Relaxed crystal structures

BaSn (Pm-3m), relaxed in r2SCAN+rVV10:
{"group": "Pm-3m", "cell": {"a": 4.209}, "sites": [["Ba", "1a", 0, 0, 0], ["Sn", "1b", 0.5, 0.5, 0.5]]}

Ba4PtHg3 (Im-3m), relaxed in r2SCAN+rVV10:
{"group": "Im-3m", "cell": {"a": 8.054}, "sites": [["Ba", "8c", 0.25, 0.25, 0.25], ["Hg", "6b", 0, 0.5, 0.5], ["Pt", "2a", 0, 0, 0]]}

Ba4PtHg3 (Im-3m), relaxed in PBEsol:
{"group": "Im-3m", "cell": {"a": 7.986}, "sites": [["Ba", "8c", 0.25, 0.25, 0.25], ["Hg", "6b", 0, 0.5, 0.5], ["Pt", "2a", 0, 0, 0]]}

Ba4PtHg3 (P4/mmm), relaxed in r2SCAN+rVV10:
{"group": "P4/mmm", "cell": {"a": 4.01, "c": 16.266}, "sites": [["Pt", "1a", 0, 0, 0], ["Ba", "2h", 0.5, 0.5, 0.1086], ["Hg", "2g", 0, 0, 0.2425], ["Ba", "2h", 0.5, 0.5, 0.3698], ["Hg", "1b", 0, 0, 0.5]]}

Ba4PtCd3 (Im-3m), relaxed in r2SCAN+rVV10:
{"group": "Im-3m", "cell": {"a": 8.137}, "sites": [["Ba", "8c", 0.25, 0.25, 0.25], ["Cd", "6b", 0, 0.5, 0.5], ["Pt", "2a", 0, 0, 0]]}

BaTlPb (P3m1), relaxed in PBEsol:
{"group": "P3m1", "cell": {"a": 5.036, "c": 4.859}, "sites": [["Ba", "1a", 0, 0, 0], ["Tl", "1b", "1/3", "2/3", 0.6091], ["Pb", "1c", "2/3", "1/3", 0.4179]]}

Ba4PdHg3 (Im-3m), relaxed in r2SCAN+rVV10:
{"group": "Im-3m", "cell": {"a": 8.098}, "sites": [["Ba", "8c", 0.25, 0.25, 0.25], ["Hg", "6b", 0, 0.5, 0.5], ["Pd", "2a", 0, 0, 0]]}

Ba2HgTe (Fm-3m), relaxed in PBEsol:
{"group": "Fm-3m", "cell": {"a": 8.223}, "sites": [["Ba", "8c", 0.25, 0.25, 0.25], ["Hg", "4b", 0.5, 0.5, 0.5], ["Te", "4a", 0, 0, 0]]}

Ba2CdTe (Fm-3m), relaxed in r2SCAN+rVV10:
{"group": "Fm-3m", "cell": {"a": 8.357}, "sites": [["Ba", "8c", 0.25, 0.25, 0.25], ["Cd", "4b", 0.5, 0.5, 0.5], ["Te", "4a", 0, 0, 0]]}

Ba3SrPtHg3 (R-3m), relaxed in r2SCAN+rVV10:
{"group": "R-3m", "cell": {"a": 11.208, "c": 6.987}, "sites": [["Pt", "3a", 0, 0, 0], ["Sr", "3b", 0, 0, 0.5], ["Hg", "9e", 0.5, 0, 0], ["Ba", "9d", 0.5, 0, 0.5]]}

Ba3Ca4Pt (R-3m), relaxed in PBEsol:
{"group": "R-3m", "cell": {"a": 4.119, "c": 70.088}, "sites": [["Pt", "3a", 0, 0, 0], ["Ba", "6c", 0, 0, 0.1152], ["Ca", "6c", 0, 0, 0.2658], ["Ca", "6c", 0, 0, 0.3547], ["Ba", "3b", 0, 0, 0.5]]}
